Relaxed structures: Bi2Te2S on SiH

In the stack, the two sheets are strained by up to about 3% to share a cell.

The stack (Bi14H18S7Si18Te14), relaxed in r2SCAN+rVV10:
71
Lattice="11.3986 0 0 -5.6993 9.8714 0 0 0 27.6427" pbc="T T F"
H 3.8 -0.001 6.989
H 7.595 0.002 6.986
H -1.9 3.293 6.985
H 1.904 3.293 6.986
H 5.698 3.291 6.989
H 0.001 6.582 6.99
H 3.799 6.579 6.988
H 7.599 6.578 6.988
H -5.699 9.869 6.981
Si 7.596 0.002 8.478
Si -1.899 3.292 8.477
Si 1.902 3.291 8.479
Si 5.699 3.291 8.482
Si 0.001 6.582 8.483
Si 3.799 6.581 8.481
Si 7.599 6.578 8.481
Si -5.699 9.87 8.473
Si -1.9 9.87 8.481
Si 0.003 2.192 9.218
Si 3.8 2.191 9.235
Si 7.601 2.196 9.23
Si -1.898 5.484 9.236
Si 1.9 5.484 9.236
Si 5.698 5.485 9.237
Si -3.802 8.772 9.228
Si 0 8.776 9.237
Si 3.797 8.778 9.222
H 0.007 2.189 10.709
H 3.8 2.188 10.729
H 7.605 2.2 10.723
H -1.896 5.484 10.73
H 1.901 5.483 10.73
H 5.696 5.485 10.731
H -3.807 8.768 10.721
H -0.001 8.777 10.731
H 3.793 8.782 10.714
Te 6.819 1.104 13.624
Te -0.512 2.525 13.639
Te 3.567 3.934 13.62
Te 7.635 5.34 13.619
Te 0.309 6.75 13.618
Te 4.388 8.154 13.634
Te -2.94 9.579 13.628
Bi 0.311 0.169 15.388
Bi 4.381 1.58 15.382
Bi 8.449 2.991 15.384
Bi 1.126 4.405 15.383
Bi 5.196 5.809 15.383
Bi -2.131 7.219 15.379
Bi 1.935 8.63 15.381
S 9.264 0.64 17.12
S 1.939 2.051 17.116
S 6.011 3.462 17.127
S -1.32 4.869 17.116
S 2.751 6.283 17.116
S 6.826 7.692 17.116
S -0.505 9.102 17.117
Bi 3.568 3.93 18.849
Bi 7.637 5.339 18.85
Bi 6.823 1.112 18.85
Bi -0.503 2.521 18.851
Bi 0.31 6.751 18.853
Bi 4.381 8.16 18.851
Bi -2.947 9.57 18.852
Te 0.31 0.17 20.605
Te 4.381 1.581 20.606
Te 8.452 2.99 20.605
Te 1.124 4.401 20.605
Te 5.195 5.811 20.606
Te -2.132 7.222 20.606
Te 1.939 8.631 20.605
